Relaxed structures from a DFT study of Mo substituting for Si at the Σ11 (113)[1-10] symmetric tilt grain boundary in fluorite CoSi2

They can include metastable forms and reference structures, such as a clean host or a free molecule. Learned potentials proposed many of the starting structures, and made any amorphous part.

A periodic cell (Co60MoSi119), relaxed in r2SCAN with the first 26 atoms held:
180
Lattice="9.3966 6.233 0 -5.638 6.233 0 0 0 24.167" pbc="T T T"
Si -1.751 3.025 0.036
Si 1.753 2.995 0.038
Si 3.632 9.229 0.038
Si 0.128 9.258 0.036
Si -3.774 4.719 1.103
Si 3.744 4.719 1.103
Si 0.012 4.784 1.135
Si 1.891 11.017 1.135
Si -1.89 6.442 1.382
Si 5.627 6.442 1.382
Si 0.009 0.153 1.489
Si 1.889 6.386 1.489
Si 1.903 6.186 22.574
Si 3.783 12.419 22.574
Si -1.891 6.326 22.694
Si 5.626 6.326 22.694
Co -0.003 2.228 22.853
Co 1.876 8.461 22.853
Si -3.765 4.527 23.04
Si 3.752 4.527 23.04
Si -0.001 4.692 23.037
Si 1.878 10.925 23.037
Co -3.831 6.83 24.094
Co 3.687 6.83 24.094
Co 0.06 6.886 24.142
Co 7.578 6.886 24.142
Co -1.873 4.107 2.03
Co 5.645 4.109 2.031
Co 1.87 4.045 2.054
Co 3.749 10.277 2.054
Si 1.881 1.765 2.286
Si -0.001 8.032 2.286
Si 3.762 7.998 2.29
Si 7.516 8.031 2.286
Si -0.012 3.489 3.289
Si 3.768 3.487 3.272
Si 1.868 9.723 3.292
Si 5.647 9.72 3.276
Co -1.875 7.439 3.449
Co -0.004 1.212 3.482
Co 1.875 7.445 3.485
Co 5.643 7.439 3.454
Si 3.757 11.422 4.045
Si -1.88 5.195 4.052
Si 1.875 5.189 4.05
Si 5.643 5.198 4.055
Si -3.753 6.871 4.711
Si -0.008 6.888 4.745
Si 3.764 6.878 4.724
Si 7.513 6.889 4.748
Co 3.762 4.626 5.245
Co -3.759 4.623 5.25
Co -0.007 4.633 5.26
Co 1.882 10.867 5.266
Si -0.007 2.327 5.55
Si 5.647 8.55 5.547
Si -1.875 8.552 5.54
Si 1.871 8.558 5.557
Si 1.879 4.038 6.421
Si -1.885 4.058 6.443
Si 5.637 4.057 6.435
Si 3.761 10.292 6.438
Co 1.879 1.734 6.704
Co 3.759 7.981 6.728
Co -0.011 7.992 6.767
Co 7.523 7.992 6.771
Si -3.766 5.727 7.246
Si 0.002 5.736 7.249
Si 3.752 5.733 7.236
Si 7.537 5.734 7.263
Si 1.879 7.413 7.944
Si 0.02 1.181 7.959
Si -1.901 7.417 7.96
Si 5.634 7.419 7.951
Co -1.89 5.186 8.507
Co 1.88 5.154 8.48
Co 5.637 5.176 8.494
Co 3.779 11.411 8.532
Si 1.879 2.813 8.674
Si -1.867 2.895 8.74
Si -0.028 9.12 8.736
Si 3.766 9.09 8.675
Si -3.673 4.604 9.72
Si -0.084 4.621 9.665
Si 3.832 4.574 9.655
Si 1.814 10.865 9.679
Co 0.058 2.304 10.003
Co -1.957 8.484 10.027
Co 5.625 8.519 10.002
Co 1.89 8.564 9.987
Si 1.871 6.277 10.456
Si 0.083 0.076 10.552
Si 5.643 6.148 10.581
Si -1.949 6.189 10.623
Co 1.879 3.995 10.704
Co 3.751 10.233 10.76
Si 3.759 7.792 10.938
Si -0.011 7.879 10.904
Si 7.528 7.872 10.907
Si 1.877 1.678 11.501
Co 0.001 5.671 11.931
Si 3.942 3.246 12.028
Si -0.212 3.291 12.011
Co -3.839 5.58 12.038
Co 3.771 5.604 11.96
Co 7.587 5.667 12.006
Si 1.988 9.504 12.103
Si 5.538 9.451 12.104
Mo 1.863 3.857 13.236
Si 3.77 7.725 13.204
Si -0.019 7.787 13.168
Si 7.534 7.769 13.173
Si -1.969 6.13 13.449
Si 5.655 6.055 13.46
Si -5.578 6.167 13.554
Si 1.864 6.24 13.581
Co -0.013 2.22 14.103
Co -1.874 8.404 14.105
Co 5.645 8.385 14.109
Co 1.881 8.458 14.119
Si -3.774 4.483 14.325
Si 1.914 10.765 14.339
Si -0.125 4.56 14.447
Si 3.847 4.475 14.511
Si -1.884 2.764 15.348
Si 1.885 2.663 15.398
Si -0.01 8.993 15.359
Si 3.777 9.015 15.364
Co -1.929 5.058 15.548
Co 1.874 5.076 15.61
Co 5.67 5.059 15.553
Co 3.775 11.288 15.556
Si 0.001 1.067 16.091
Si -1.889 7.298 16.114
Si 1.881 7.314 16.147
Si 5.645 7.305 16.141
Si -0.015 5.626 16.831
Si 7.534 5.617 16.814
Si -3.768 5.597 16.851
Si 3.763 5.617 16.858
Co -0.013 7.871 17.332
Co 3.765 7.869 17.343
Co 7.529 7.869 17.325
Co 1.872 1.619 17.365
Si -1.899 3.936 17.64
Si 1.881 3.927 17.644
Si 5.644 3.941 17.641
Si 3.768 10.17 17.638
Si -0.005 2.2 18.529
Si -1.882 8.425 18.537
Si 1.876 8.435 18.515
Si 5.649 8.428 18.527
Co -0.008 4.51 18.813
Co 1.886 10.744 18.814
Co -3.759 4.489 18.864
Co 3.762 4.491 18.852
Si -3.769 6.743 19.342
Si 0.004 6.755 19.332
Si 3.752 6.751 19.335
Si 7.528 6.754 19.326
Si -1.874 5.06 20.049
Si 1.872 5.059 20.037
Si 5.647 5.06 20.043
Si 3.754 11.293 20.046
Co -0.002 1.075 20.595
Co -1.879 7.294 20.594
Co 1.878 7.307 20.59
Co 5.643 7.293 20.589
Si -0.008 3.391 20.762
Si 3.764 3.353 20.826
Si 1.874 9.624 20.762
Si 5.643 9.582 20.829
Si 1.95 1.626 21.769
Si -0.08 7.881 21.784
Si 3.831 7.858 21.764
Si 7.437 7.879 21.786
Co 1.849 3.91 22.082
Co -1.854 3.959 22.098
Co 5.664 3.962 22.096
Co 3.729 10.14 22.084

A periodic cell (Co60MoSi119), relaxed in r2SCAN with the first 26 atoms held:
180
Lattice="9.3966 6.233 0 -5.638 6.233 0 0 0 24.167" pbc="T T T"
Si -1.751 3.025 0.036
Si 1.753 2.995 0.038
Si 3.632 9.229 0.038
Si 0.128 9.258 0.036
Si -3.774 4.719 1.103
Si 3.744 4.719 1.103
Si 0.012 4.784 1.135
Si 1.891 11.017 1.135
Si -1.89 6.442 1.382
Si 5.627 6.442 1.382
Si 0.009 0.153 1.489
Si 1.889 6.386 1.489
Si 1.903 6.186 22.574
Si 3.783 12.419 22.574
Si -1.891 6.326 22.694
Si 5.626 6.326 22.694
Co -0.003 2.228 22.853
Co 1.876 8.461 22.853
Si -3.765 4.527 23.04
Si 3.752 4.527 23.04
Si -0.001 4.692 23.037
Si 1.878 10.925 23.037
Co -3.831 6.83 24.094
Co 3.687 6.83 24.094
Co 0.06 6.886 24.142
Co 7.578 6.886 24.142
Co -1.87 4.113 2.028
Co 5.645 4.112 2.029
Co 1.871 4.047 2.052
Co 3.75 10.282 2.054
Si 1.89 1.769 2.281
Si 0.004 8.036 2.281
Si 3.766 8.003 2.282
Si 7.522 8.036 2.281
Si -0.008 3.501 3.288
Si 3.771 3.498 3.272
Si 1.869 9.735 3.288
Si 5.652 9.731 3.268
Co -1.867 7.452 3.447
Co 5.648 7.451 3.444
Co 0.006 1.224 3.477
Co 1.882 7.458 3.477
Si -1.862 5.214 4.044
Si 1.891 5.206 4.036
Si 5.648 5.212 4.046
Si 3.767 11.438 4.042
Si -3.742 6.897 4.718
Si 0.003 6.911 4.743
Si 3.772 6.892 4.711
Si 7.52 6.909 4.737
Co -3.739 4.647 5.237
Co 3.77 4.644 5.242
Co 0.017 4.657 5.253
Co 1.884 10.892 5.253
Si 0.014 2.348 5.543
Si -1.855 8.574 5.535
Si 1.883 8.583 5.541
Si 5.656 8.574 5.529
Si -1.863 4.094 6.425
Si 1.894 4.086 6.427
Si 5.647 4.091 6.439
Si 3.773 10.309 6.403
Co 1.904 1.779 6.716
Co 3.769 7.998 6.698
Co 7.529 8.028 6.745
Co 0.014 8.028 6.758
Si -3.738 5.77 7.22
Si 0.037 5.77 7.244
Si 3.768 5.759 7.233
Si 7.535 5.766 7.251
Si 0.019 1.225 7.927
Si 1.902 7.447 7.933
Si 5.645 7.459 7.932
Si -1.861 7.462 7.952
Co -1.85 5.229 8.485
Co 1.911 5.205 8.511
Co 5.646 5.234 8.495
Co 3.785 11.441 8.451
Si 3.796 9.124 8.637
Si -1.861 2.937 8.707
Si 1.926 2.891 8.664
Si 0.018 9.173 8.742
Si -3.659 4.639 9.633
Si 3.865 4.638 9.702
Si -0.042 4.676 9.676
Si 1.811 10.861 9.712
Co 1.937 8.559 9.904
Co 0.062 2.393 9.958
Co -1.875 8.551 10.016
Co 5.623 8.557 9.973
Si 0.017 0.109 10.413
Si 1.909 6.339 10.512
Si -1.82 6.204 10.585
Si 5.637 6.239 10.584
Co 3.798 10.294 10.687
Co 1.906 4.038 10.763
Si 1.9 1.591 10.94
Si 7.558 7.977 10.883
Si 0.07 7.995 10.96
Si 3.742 7.96 11.046
Co 7.626 5.873 11.851
Co -3.721 5.611 11.981
Co 0.08 5.621 12.007
Co 3.71 5.592 12.023
Si 5.889 9.52 12.014
Si 3.671 3.233 12.12
Si 0.106 3.261 12.102
Mo 3.646 9.967 13.098
Si 1.878 1.462 13.205
Si 0.046 7.75 13.19
Si 7.517 7.807 13.159
Si 3.721 7.497 13.304
Si -1.844 6.047 13.449
Si 5.687 6.007 13.416
Si 3.725 12.423 13.537
Si 1.835 6.024 13.558
Co 0.005 2.198 14.13
Co -1.881 8.362 14.11
Co 5.624 8.362 14.106
Co 1.884 8.273 14.277
Si -3.721 4.439 14.397
Si 3.739 4.423 14.382
Si -0.022 4.464 14.376
Si 1.731 10.567 14.452
Si -1.892 2.735 15.364
Si 1.889 2.727 15.377
Si -0.035 8.952 15.383
Co -1.904 5.028 15.532
Si 3.788 8.932 15.452
Co 3.733 11.249 15.547
Co 1.858 4.992 15.583
Co 5.592 5.035 15.551
Si -0.013 1.032 16.133
Si -1.897 7.266 16.141
Si 5.634 7.267 16.14
Si 1.852 7.223 16.221
Si -3.785 5.577 16.83
Si -0.027 5.577 16.819
Si 7.5 5.587 16.802
Si 3.74 5.561 16.854
Co 1.865 1.59 17.347
Co 7.508 7.839 17.334
Co -0.03 7.83 17.362
Co 3.748 7.819 17.373
Si -1.896 3.913 17.638
Si 5.61 3.908 17.65
Si 1.871 3.891 17.659
Si 3.753 10.147 17.652
Si -0.013 2.178 18.519
Si -1.901 8.406 18.541
Si 1.858 8.416 18.534
Si 5.635 8.404 18.537
Co -3.769 4.474 18.849
Co -0.015 4.488 18.818
Co 1.866 10.73 18.805
Co 3.746 4.468 18.869
Si -3.772 6.729 19.346
Si 7.516 6.738 19.337
Si -0.005 6.73 19.353
Si 3.747 6.723 19.358
Si -1.885 5.046 20.044
Si 1.861 5.047 20.046
Si 5.637 5.049 20.045
Si 3.743 11.282 20.039
Co -0.004 1.062 20.594
Co -1.885 7.282 20.601
Co 1.874 7.3 20.597
Co 5.638 7.287 20.598
Si 3.76 3.337 20.836
Si -0.012 3.379 20.766
Si 1.869 9.617 20.762
Si 5.64 9.577 20.828
Si 1.946 1.621 21.77
Si -0.083 7.876 21.787
Si 3.828 7.854 21.77
Si 7.437 7.876 21.787
Co 1.848 3.905 22.086
Co -1.856 3.957 22.099
Co 5.662 3.957 22.098
Co 3.728 10.14 22.081

A periodic cell (Co60MoSi119), relaxed in r2SCAN with the first 26 atoms held:
180
Lattice="9.3966 6.233 0 -5.638 6.233 0 0 0 24.167" pbc="T T T"
Si -1.751 3.025 0.036
Si 1.753 2.995 0.038
Si 3.632 9.229 0.038
Si 0.128 9.258 0.036
Si -3.774 4.719 1.103
Si 3.744 4.719 1.103
Si 0.012 4.784 1.135
Si 1.891 11.017 1.135
Si -1.89 6.442 1.382
Si 5.627 6.442 1.382
Si 0.009 0.153 1.489
Si 1.889 6.386 1.489
Si 1.903 6.186 22.574
Si 3.783 12.419 22.574
Si -1.891 6.326 22.694
Si 5.626 6.326 22.694
Co -0.003 2.228 22.853
Co 1.876 8.461 22.853
Si -3.765 4.527 23.04
Si 3.752 4.527 23.04
Si -0.001 4.692 23.037
Si 1.878 10.925 23.037
Co -3.831 6.83 24.094
Co 3.687 6.83 24.094
Co 0.06 6.886 24.142
Co 7.578 6.886 24.142
Co -1.873 4.109 2.03
Co 5.644 4.108 2.031
Co 1.87 4.045 2.053
Co 3.749 10.278 2.054
Si 1.882 1.766 2.287
Si -0.001 8.031 2.284
Si 3.761 7.999 2.288
Si 7.516 8.031 2.284
Si -0.013 3.488 3.286
Si 3.768 3.487 3.272
Si 1.867 9.721 3.288
Si 5.647 9.719 3.272
Co -0.004 1.211 3.481
Co -1.875 7.44 3.45
Co 1.876 7.445 3.481
Co 5.642 7.44 3.451
Si 1.877 5.19 4.047
Si 3.757 11.423 4.047
Si -1.879 5.196 4.053
Si 5.64 5.196 4.054
Si -3.754 6.874 4.717
Si -0.007 6.887 4.74
Si 3.764 6.876 4.72
Si 7.51 6.887 4.742
Co -3.759 4.623 5.247
Co 3.759 4.625 5.249
Co -0.004 4.63 5.257
Co 1.879 10.864 5.258
Si 5.643 8.55 5.546
Si -1.875 8.55 5.543
Si -0.006 2.324 5.551
Si 1.875 8.557 5.552
Si 1.877 4.048 6.425
Si -1.884 4.053 6.436
Si 5.636 4.055 6.436
Si 3.759 10.281 6.428
Co 1.877 1.737 6.719
Co 3.758 7.971 6.726
Co -0.002 7.99 6.76
Co 7.515 7.987 6.763
Si -3.769 5.727 7.243
Si 0.004 5.733 7.247
Si 3.75 5.728 7.244
Si 7.527 5.731 7.25
Si 0.004 1.181 7.949
Si -1.887 7.413 7.944
Si 1.881 7.418 7.95
Si 5.631 7.416 7.953
Co -1.886 5.176 8.496
Co 1.873 5.17 8.498
Co 5.639 5.177 8.497
Co 3.76 11.396 8.509
Si 1.884 2.85 8.665
Si -1.884 2.889 8.736
Si -0.003 9.121 8.734
Si 3.763 9.08 8.675
Si -3.68 4.588 9.696
Si -0.075 4.613 9.672
Si 3.831 4.594 9.669
Si 1.807 10.842 9.677
Co 0.034 2.325 9.991
Co -1.904 8.506 9.996
Co 5.612 8.511 10.009
Co 1.904 8.558 10
Si -0.017 0.05 10.483
Si 1.856 6.283 10.483
Si -1.874 6.14 10.594
Si 5.653 6.159 10.581
Co 1.88 4.002 10.749
Co 3.759 10.231 10.771
Si 7.529 7.94 10.944
Si 1.883 1.551 10.959
Si 3.758 7.778 10.961
Si -0.001 7.933 10.953
Co -3.824 5.574 12.044
Co 0.055 5.627 11.996
Co 3.712 5.582 12.015
Co 7.601 5.642 11.996
Si 0.115 3.242 12.119
Si 3.66 3.186 12.061
Si 5.515 9.443 12.116
Si 2.002 9.482 12.124
Si 1.863 1.419 13.22
Si 0.019 7.725 13.186
Si 3.756 7.672 13.233
Si 7.543 7.76 13.175
Si 5.701 6.045 13.415
Si -1.874 6.005 13.461
Si 1.836 6.097 13.54
Si 3.748 12.306 13.563
Co 0.01 2.177 14.139
Co -1.881 8.322 14.118
Co 1.892 8.418 14.133
Co 5.646 8.366 14.112
Mo 3.761 4.457 14.295
Si -3.755 4.436 14.371
Si -0.022 4.454 14.395
Si 1.901 10.689 14.391
Si -1.884 2.741 15.364
Si 1.884 2.752 15.364
Si 0.004 8.984 15.353
Si 3.779 8.974 15.37
Co 5.641 5.042 15.529
Co -1.893 5.017 15.552
Co 1.869 5.038 15.569
Co 3.775 11.256 15.568
Si 0.003 1.044 16.138
Si -1.88 7.251 16.143
Si 1.869 7.293 16.149
Si 5.653 7.287 16.15
Si -3.752 5.585 16.842
Si -0.011 5.602 16.817
Si 3.759 5.599 16.818
Si 7.522 5.596 16.811
Co 1.888 1.619 17.338
Co 3.761 7.844 17.35
Co 7.53 7.847 17.346
Co -0.013 7.869 17.337
Si -1.884 3.916 17.64
Si 5.65 3.934 17.645
Si 3.767 10.147 17.644
Si 1.865 3.921 17.652
Si 0.008 2.194 18.523
Si -1.882 8.421 18.533
Si 1.879 8.426 18.52
Si 5.645 8.419 18.53
Co -0.009 4.503 18.823
Co 3.761 4.491 18.835
Co 1.889 10.735 18.819
Co -3.756 4.482 18.859
Si -3.765 6.741 19.333
Si 0.007 6.747 19.332
Si 3.75 6.745 19.346
Si 7.527 6.744 19.341
Si -1.877 5.061 20.048
Si 1.873 5.056 20.038
Si 5.647 5.054 20.041
Si 3.76 11.29 20.044
Co 0.003 1.07 20.593
Co -1.878 7.296 20.593
Co 1.879 7.303 20.593
Co 5.641 7.288 20.593
Si -0.009 3.387 20.766
Si 3.764 3.356 20.822
Si 1.873 9.62 20.765
Si 5.644 9.578 20.83
Si 1.95 1.625 21.765
Si -0.08 7.88 21.782
Si 3.832 7.858 21.767
Si 7.441 7.878 21.782
Co 1.851 3.91 22.081
Co -1.856 3.961 22.098
Co 5.662 3.962 22.095
Co 3.73 10.141 22.084

A periodic cell (Co60MoSi119), relaxed in r2SCAN with the first 26 atoms held:
180
Lattice="9.3966 6.233 0 -5.638 6.233 0 0 0 24.167" pbc="T T T"
Si -1.751 3.025 0.036
Si 1.753 2.995 0.038
Si 3.632 9.229 0.038
Si 0.128 9.258 0.036
Si -3.774 4.719 1.103
Si 3.744 4.719 1.103
Si 0.012 4.784 1.135
Si 1.891 11.017 1.135
Si -1.89 6.442 1.382
Si 5.627 6.442 1.382
Si 0.009 0.153 1.489
Si 1.889 6.386 1.489
Si 1.903 6.186 22.574
Si 3.783 12.419 22.574
Si -1.891 6.326 22.694
Si 5.626 6.326 22.694
Co -0.003 2.228 22.853
Co 1.876 8.461 22.853
Si -3.765 4.527 23.04
Si 3.752 4.527 23.04
Si -0.001 4.692 23.037
Si 1.878 10.925 23.037
Co -3.831 6.83 24.094
Co 3.687 6.83 24.094
Co 0.06 6.886 24.142
Co 7.578 6.886 24.142
Co -1.873 4.11 2.03
Co 5.644 4.111 2.031
Co 1.87 4.047 2.054
Co 3.749 10.28 2.054
Si 1.882 1.768 2.286
Si 0 8.035 2.285
Si 3.762 8.002 2.287
Si 7.516 8.034 2.283
Si -0.013 3.493 3.287
Si 3.768 3.494 3.274
Si 1.867 9.728 3.289
Si 5.648 9.725 3.272
Co -1.875 7.446 3.45
Co -0.004 1.217 3.48
Co 1.877 7.45 3.48
Co 5.642 7.445 3.451
Si -1.877 5.205 4.049
Si 1.879 5.197 4.046
Si 3.756 11.429 4.045
Si 5.64 5.204 4.052
Si -3.753 6.886 4.718
Si -0.006 6.898 4.743
Si 3.764 6.885 4.718
Si 7.511 6.896 4.741
Co -3.756 4.635 5.244
Co 3.762 4.635 5.25
Co -0.003 4.642 5.255
Co 1.876 10.874 5.259
Si -0.003 2.335 5.55
Si -1.873 8.561 5.542
Si 1.873 8.568 5.55
Si 5.643 8.562 5.544
Si -1.882 4.07 6.436
Si 1.877 4.064 6.423
Si 5.635 4.076 6.445
Si 3.761 10.295 6.422
Co 1.883 1.755 6.72
Co 3.758 7.985 6.721
Co -0.003 8.009 6.762
Co 7.516 8.004 6.76
Si -3.76 5.746 7.235
Si 3.751 5.744 7.242
Si 7.524 5.748 7.244
Si 0.002 5.752 7.24
Si 0.007 1.203 7.942
Si 1.882 7.435 7.945
Si 5.632 7.437 7.945
Si -1.885 7.436 7.955
Co -1.881 5.199 8.501
Co 1.869 5.187 8.494
Co 5.635 5.201 8.521
Co 3.769 11.42 8.492
Si -1.885 2.911 8.729
Si 1.888 2.87 8.667
Si -0.008 9.137 8.736
Si 3.766 9.104 8.667
Si 1.83 10.855 9.633
Si -3.681 4.612 9.686
Si -0.072 4.633 9.675
Si 3.816 4.604 9.658
Co 0.032 2.35 9.988
Co -1.902 8.533 10.013
Co 5.611 8.529 10.001
Co 1.904 8.583 9.991
Si -0.013 0.072 10.469
Si 1.846 6.304 10.472
Si -1.868 6.166 10.6
Si 5.655 6.153 10.618
Co 1.883 4.027 10.763
Co 3.76 10.26 10.764
Si 1.878 1.567 10.948
Si 3.756 7.796 10.945
Si 7.529 7.984 10.945
Si 0.008 7.966 10.961
Co -3.82 5.616 12.047
Co 7.637 5.648 12.042
Co 0.067 5.658 12.012
Si 3.621 3.208 12.124
Si 0.14 3.265 12.121
Co 3.656 5.582 12.084
Si 2.01 9.476 12.121
Si 5.524 9.502 12.098
Si 1.865 1.469 13.216
Si 3.713 7.71 13.216
Si 0.008 7.762 13.193
Si 7.559 7.781 13.177
Mo 5.641 6.015 13.41
Si -1.871 6.033 13.461
Si 1.842 6.093 13.595
Si 3.771 12.339 13.597
Co 0.011 2.211 14.143
Co -1.894 8.347 14.125
Co 5.629 8.413 14.076
Co 1.887 8.417 14.155
Si 3.713 4.412 14.378
Si -3.755 4.463 14.381
Si -0.009 4.482 14.391
Si 1.921 10.681 14.388
Si 1.886 2.742 15.388
Si -1.894 2.777 15.363
Si -0.014 8.953 15.378
Si 3.776 9.007 15.379
Co -1.883 5.044 15.545
Co 5.628 5.007 15.504
Co 1.876 5.018 15.586
Co 3.763 11.272 15.588
Si 0.005 1.055 16.138
Si 1.88 7.267 16.143
Si 5.636 7.262 16.07
Si -1.882 7.276 16.155
Si -3.75 5.584 16.844
Si -0.01 5.592 16.823
Si 3.766 5.572 16.844
Si 7.504 5.588 16.822
Co 3.776 7.829 17.325
Co 7.499 7.836 17.315
Co 1.882 1.606 17.359
Co 0.002 7.836 17.352
Si -1.887 3.915 17.639
Si 5.634 3.911 17.637
Si 1.877 3.907 17.654
Si 3.768 10.139 17.652
Si -0.015 2.183 18.513
Si -1.874 8.41 18.539
Si 1.892 8.412 18.513
Si 5.641 8.413 18.526
Co -0.006 4.489 18.82
Co 1.88 10.723 18.814
Co -3.754 4.475 18.86
Co 3.761 4.474 18.856
Si -3.77 6.733 19.347
Si 0.008 6.733 19.345
Si 3.753 6.734 19.334
Si 7.524 6.739 19.328
Si 1.874 5.048 20.038
Si 5.646 5.048 20.039
Si -1.873 5.051 20.048
Si 3.753 11.281 20.039
Co -0.006 1.065 20.591
Co -1.878 7.287 20.598
Co 1.884 7.298 20.592
Co 5.641 7.285 20.587
Si 3.763 3.344 20.831
Si -0.009 3.38 20.765
Si 1.875 9.614 20.764
Si 5.644 9.574 20.829
Si 1.948 1.623 21.765
Si -0.077 7.877 21.781
Si 3.831 7.855 21.765
Si 7.438 7.875 21.783
Co 1.85 3.909 22.083
Co -1.855 3.957 22.099
Co 5.663 3.96 22.096
Co 3.73 10.14 22.084

A slab (Co60MoSi119, net moment 1.2 μB), relaxed in r2SCAN with the first 26 atoms held:
180
Lattice="9.3966 6.233 0 -5.638 6.233 0 0 0 36.9" pbc="T T F"
Si 1.898 6.158 16.86
Si 3.777 12.391 16.86
Si -1.894 6.297 16.988
Si 5.623 6.297 16.988
Co -0.006 2.196 17.152
Co 1.874 8.429 17.152
Si -3.769 4.502 17.34
Si 3.748 4.502 17.34
Si -0.004 4.662 17.339
Si 1.875 10.895 17.339
Co -3.834 6.801 18.39
Co 3.683 6.801 18.39
Co 0.057 6.857 18.439
Co 7.574 6.857 18.439
Si -1.757 2.994 18.504
Si 1.75 2.966 18.503
Si 0.123 9.226 18.504
Si 3.63 9.199 18.503
Si -3.775 4.689 19.567
Si 3.742 4.689 19.567
Si 0.009 4.753 19.599
Si 1.889 10.986 19.599
Si -1.894 6.41 19.857
Si 5.624 6.41 19.857
Si 0.006 0.122 19.954
Si 1.886 6.355 19.954
Si -0.405 3.452 6.523
Si 1.764 9.525 6.476
Co 7.363 5.541 6.789
Co 0.092 5.57 6.812
Si 0.08 7.902 7.248
Si 7.5 7.872 7.151
Si 3.622 8.012 7.245
Si -1.752 6.132 7.731
Si 9.18 6.166 7.8
Si 1.957 6.21 7.899
Si 5.572 6.07 7.992
Co 5.581 8.323 8.255
Co -0.004 2.212 8.383
Co -1.845 8.414 8.387
Co 1.874 8.451 8.576
Si -3.757 4.256 8.672
Si 3.789 4.432 8.711
Si 0.009 4.48 8.777
Si 1.863 10.693 8.774
Mo -3.775 6.689 8.94
Si -1.911 2.72 9.531
Si 1.888 2.871 9.525
Si -0.04 8.978 9.624
Si 3.783 8.976 9.631
Co -1.895 5.005 9.936
Co 1.918 5.056 9.925
Co 3.769 11.255 9.945
Co 5.617 5.009 9.994
Si 5.621 7.279 10.335
Si -0.099 1.052 10.445
Si -1.782 7.283 10.425
Si 1.881 7.268 10.451
Si 0.006 5.571 11.126
Si 7.507 5.565 11.142
Si -3.761 5.529 11.234
Si 3.762 5.583 11.187
Co 1.879 1.583 11.523
Co 0.002 7.825 11.643
Co 3.781 7.834 11.624
Co 7.481 7.846 11.576
Si -1.876 3.882 11.948
Si 1.888 3.874 11.937
Si 5.627 3.868 11.994
Si 3.754 10.114 11.959
Si 0 2.167 12.78
Si -1.9 8.393 12.812
Si 1.889 8.398 12.817
Si 5.64 8.39 12.827
Co 0.008 4.46 13.111
Co 1.88 10.705 13.133
Co -3.759 4.443 13.181
Co 3.744 4.441 13.177
Si -3.766 6.728 13.588
Si 0.007 6.707 13.633
Si 3.754 6.711 13.622
Si 7.515 6.727 13.6
Si -1.867 5.021 14.343
Si 1.867 5.025 14.346
Si 3.749 11.264 14.349
Si 5.638 5.025 14.351
Co 0.004 1.053 14.859
Co -1.89 7.262 14.87
Co 1.877 7.276 14.884
Co 5.639 7.262 14.884
Si 3.758 3.311 15.137
Si -0.008 3.358 15.061
Si 5.643 9.544 15.139
Si 1.87 9.588 15.07
Si 1.945 1.594 16.06
Si -0.086 7.848 16.073
Si 3.828 7.827 16.063
Si 7.441 7.849 16.069
Co -1.857 3.931 16.396
Co 1.846 3.878 16.384
Co 5.659 3.926 16.4
Co 3.726 10.113 16.382
Co 1.869 4.016 20.518
Co -1.877 4.078 20.499
Co 5.641 4.079 20.499
Co 3.748 10.248 20.518
Si 1.878 1.737 20.758
Si -0.006 8 20.758
Si 3.757 7.971 20.759
Si 7.512 7.999 20.757
Si -0.013 3.453 21.745
Si 3.764 3.459 21.744
Si 1.866 9.687 21.746
Si 5.643 9.693 21.744
Co -0.004 1.18 21.95
Co -1.881 7.415 21.93
Co 1.875 7.414 21.95
Co 5.636 7.415 21.93
Si -1.888 5.171 22.52
Si 1.877 5.164 22.509
Si 5.63 5.171 22.52
Si 3.756 11.397 22.509
Si -3.758 6.849 23.203
Si 3.76 6.849 23.203
Si -0.007 6.862 23.221
Si 7.51 6.862 23.22
Co -3.765 4.594 23.724
Co -0.001 4.602 23.704
Co 3.752 4.594 23.724
Co 1.878 10.835 23.704
Si -0.01 2.302 24.013
Si -1.891 8.521 24.029
Si 1.869 8.535 24.013
Si 5.626 8.521 24.029
Si -1.874 4.028 24.89
Si 1.869 4.01 24.887
Si 5.643 4.028 24.89
Si 3.748 10.243 24.887
Co 1.844 1.705 25.224
Co 3.723 7.938 25.224
Co 0.012 7.976 25.238
Co 7.529 7.976 25.238
Si -3.77 5.706 25.711
Si 0.033 5.729 25.675
Si 3.747 5.706 25.711
Si 7.55 5.729 25.676
Si -1.886 7.408 26.418
Si 5.631 7.408 26.418
Si -0.024 1.167 26.505
Si 1.855 7.401 26.505
Co 1.841 5.126 26.946
Co -1.815 5.177 26.904
Co 5.702 5.177 26.904
Co 3.721 11.359 26.947
Si 1.808 2.825 27.175
Si -1.876 2.876 27.232
Si 0.003 9.109 27.232
Si 3.688 9.058 27.175
Si -3.681 4.613 28.012
Si 3.836 4.613 28.012
Si -0.068 4.551 28.167
Si 1.812 10.784 28.167
Co -1.944 8.6 28.337
Co 5.573 8.6 28.337
Co -0.043 2.3 28.575
Co 1.836 8.533 28.575
Si 0.01 0.061 28.933
Si -1.862 6.332 28.938
Si 1.89 6.294 28.933
Si 5.656 6.331 28.938
Co 1.912 3.968 29.229
Co 3.792 10.201 29.23
Si -0.124 8.048 29.569
Si 7.393 8.047 29.569
Si 1.911 1.695 29.65
Si 3.79 7.928 29.65
Co -3.762 5.688 29.964
Co 3.756 5.688 29.964
Si 3.922 3.506 30.415
Si 5.802 9.739 30.415
